Relaxed structures: P-6m2 MoP(10-10) on Pmmn Cu3Ge(100)

7 cells of MoP(10-10) on 3 of Cu3Ge(100), with [1-216] along [01-1]; the film is strained by +2.7% and −4.1% in the plane and +1.2% along its normal. The learned potential PET-MAD placed the film on the substrate, for up to three pairs of terminations. DFT then relaxed up to 6 Å on each side of the interface, with the rest of the substrate held and the rest of the film rigid, and the same atoms of each slab alone.

The interface (54 Cu, 18 Ge, 35 Mo and 35 P atoms), relaxed in r2SCAN+rVV10:
142
Lattice="4.5194 5.2182 0 -9.0388 5.2182 0 0 0 38.4" pbc="T T F"
Ge -0.774 2.613 6.918
Ge -5.293 7.831 6.918
Ge -0.773 7.831 6.918
Cu -3.01 3.897 7.065
Cu 1.51 3.897 7.065
Cu -5.272 5.222 7.051
Cu -0.752 5.222 7.051
Cu 3.767 5.222 7.051
Cu -7.527 6.544 7.064
Cu -3.007 6.544 7.064
Cu 1.512 6.544 7.064
Cu -3.01 9.116 7.065
Cu -1.502 1.333 9.118
Cu -3.807 2.611 9.129
Cu 0.712 2.611 9.129
Cu -6.021 3.891 9.116
Cu -1.502 3.891 9.116
Cu 3.018 3.891 9.116
Ge -8.24 5.221 9.085
Ge -3.721 5.221 9.085
Ge 0.799 5.221 9.085
Cu -6.022 6.551 9.118
Cu -1.502 6.551 9.118
Cu -3.807 7.829 9.129
Ge -0.779 2.609 11.201
Cu -2.999 3.921 11.171
Cu 1.52 3.921 11.171
Cu -5.252 5.218 11.169
Cu -0.733 5.218 11.169
Cu 3.786 5.218 11.169
Cu -7.518 6.516 11.172
Cu -2.998 6.516 11.172
Cu 1.521 6.516 11.172
Ge -5.298 7.827 11.201
Ge -0.779 7.827 11.201
Cu -2.999 9.139 11.171
Cu -1.526 3.897 13.247
Ge -8.26 5.206 13.247
Ge 0.797 5.215 13.238
Cu -6.038 6.53 13.233
Cu -1.534 6.543 13.25
Cu -1.512 1.295 13.279
Cu -3.755 2.602 13.276
Cu 0.756 2.617 13.257
Cu -6.045 3.907 13.259
Cu 3.022 3.903 13.269
Ge -3.732 5.212 13.256
Cu -3.763 7.817 13.265
Cu -0.766 5.192 15.25
Ge -0.8 2.587 15.325
Cu 1.587 3.914 15.319
Cu -5.252 5.242 15.317
Cu -7.466 6.502 15.273
Ge -0.717 7.818 15.308
Cu -2.998 9.073 15.328
Cu -3.012 3.923 15.404
Cu 3.745 5.224 15.408
Cu -3.009 6.506 15.352
Cu 1.55 6.54 15.389
Ge -5.284 7.824 15.373
Cu 0.748 2.573 17.248
Cu -5.975 3.886 17.292
Ge -8.199 5.202 17.28
Ge 0.738 5.169 17.288
Cu -1.461 6.526 17.281
Cu -1.437 3.901 17.402
Cu 2.988 3.851 17.546
Cu -6.079 6.5 17.468
Cu -3.716 7.812 17.492
Cu -1.48 1.308 17.596
Cu -3.752 2.592 17.553
Ge -3.701 5.223 17.564
P -2.334 3.238 19.404
P -4.915 7.055 19.4
P 0.902 2.554 19.454
P -5.567 4.016 19.477
P 1.586 5.515 19.467
P -1.682 6.294 19.482
P -4.296 10.018 19.488
Mo -0.418 4.405 20.43
Mo -3.626 5.155 20.433
Mo -6.824 5.914 20.433
Mo 0.271 7.395 20.447
Mo -2.998 8.136 20.436
Mo -1.045 1.428 20.478
Mo 2.838 3.675 20.47
P -0.716 2.935 22.329
P -3.942 3.66 22.32
P -7.171 4.414 22.324
P 3.159 5.156 22.341
P -0.072 5.888 22.325
P -3.3 6.652 22.315
P -6.525 7.379 22.329
Mo -5.229 5.526 23.248
Mo -1.361 7.764 23.249
Mo 0.575 1.056 23.256
Mo -2.655 1.802 23.252
Mo 1.225 4.035 23.256
Mo -2.015 4.783 23.251
Mo -4.588 8.507 23.252
P 0.899 2.545 25.139
P -2.329 3.291 25.139
P -5.557 4.036 25.139
P 1.545 5.527 25.139
P -1.683 6.273 25.139
P -4.911 7.018 25.139
P -4.266 10 25.139
Mo -1.038 1.429 26.077
Mo 2.835 3.666 26.077
Mo -0.393 4.411 26.077
Mo -3.621 5.157 26.077
Mo -6.849 5.902 26.077
Mo 0.253 7.393 26.077
Mo -2.975 8.138 26.077
P -0.714 2.92 27.965
P -3.942 3.666 27.965
P -7.17 4.411 27.965
P 3.16 5.157 27.965
P -0.068 5.902 27.965
P -3.296 6.647 27.965
P -6.525 7.393 27.965
Mo 0.577 1.059 28.903
Mo -2.651 1.804 28.903
Mo 1.223 4.04 28.903
Mo -2.005 4.786 28.903
Mo -5.233 5.531 28.903
Mo -1.359 7.768 28.903
Mo -4.588 8.513 28.903
P 0.898 2.551 30.823
P -2.33 3.296 30.823
P -5.558 4.042 30.823
P 1.544 5.532 30.823
P -1.684 6.278 30.823
P -4.912 7.023 30.823
P -4.267 10.005 30.823
Mo -1.038 1.434 31.536
Mo 2.835 3.671 31.536
Mo -0.393 4.416 31.536
Mo -3.621 5.162 31.536
Mo -6.849 5.907 31.536
Mo 0.253 7.398 31.536
Mo -2.975 8.143 31.536

The strained slab of P-6m2 MoP(10-10) alone (35 Mo and 35 P atoms), relaxed in r2SCAN+rVV10:
70
Lattice="4.5194 5.2182 0 -9.0388 5.2182 0 0 0 25.6" pbc="T T F"
P 0.915 2.52 6.726
P -2.314 3.265 6.726
P -5.542 4.011 6.726
P 1.56 5.501 6.726
P -1.668 6.247 6.726
P -4.896 6.992 6.726
P -4.25 9.974 6.726
Mo -1.022 1.401 7.762
Mo 2.852 3.638 7.762
Mo -0.377 4.383 7.762
Mo -3.605 5.129 7.762
Mo -6.833 5.874 7.762
Mo 0.269 7.365 7.762
Mo -2.959 8.11 7.762
P -0.699 2.892 9.617
P -3.927 3.638 9.617
P -7.155 4.383 9.617
P 3.174 5.129 9.617
P -0.054 5.874 9.617
P -3.282 6.62 9.617
P -6.51 7.365 9.617
Mo 0.592 1.029 10.54
Mo -2.636 1.774 10.54
Mo 1.238 4.01 10.54
Mo -1.99 4.756 10.54
Mo -5.219 5.501 10.54
Mo -1.345 7.738 10.54
Mo -4.573 8.483 10.54
P 0.915 2.519 12.43
P -2.313 3.265 12.43
P -5.541 4.01 12.43
P 1.561 5.501 12.43
P -1.667 6.246 12.43
P -4.895 6.992 12.43
P -4.25 9.974 12.43
Mo -1.022 1.403 13.368
Mo 2.851 3.639 13.368
Mo -0.377 4.385 13.368
Mo -3.605 5.13 13.368
Mo -6.833 5.876 13.368
Mo 0.269 7.366 13.368
Mo -2.959 8.112 13.368
P -0.698 2.894 15.256
P -3.926 3.639 15.256
P -7.154 4.385 15.256
P 3.176 5.13 15.256
P -0.053 5.876 15.256
P -3.281 6.621 15.256
P -6.509 7.367 15.256
Mo 0.593 1.032 16.194
Mo -2.635 1.778 16.194
Mo 1.239 4.014 16.194
Mo -1.989 4.76 16.194
Mo -5.217 5.505 16.194
Mo -1.344 7.741 16.194
Mo -4.572 8.487 16.194
P 0.914 2.524 18.114
P -2.314 3.27 18.114
P -5.542 4.015 18.114
P 1.56 5.506 18.114
P -1.668 6.251 18.114
P -4.896 6.997 18.114
P -4.251 9.979 18.114
Mo -1.023 1.408 18.827
Mo 2.851 3.644 18.827
Mo -0.377 4.39 18.827
Mo -3.605 5.135 18.827
Mo -6.833 5.881 18.827
Mo 0.269 7.372 18.827
Mo -2.959 8.117 18.827
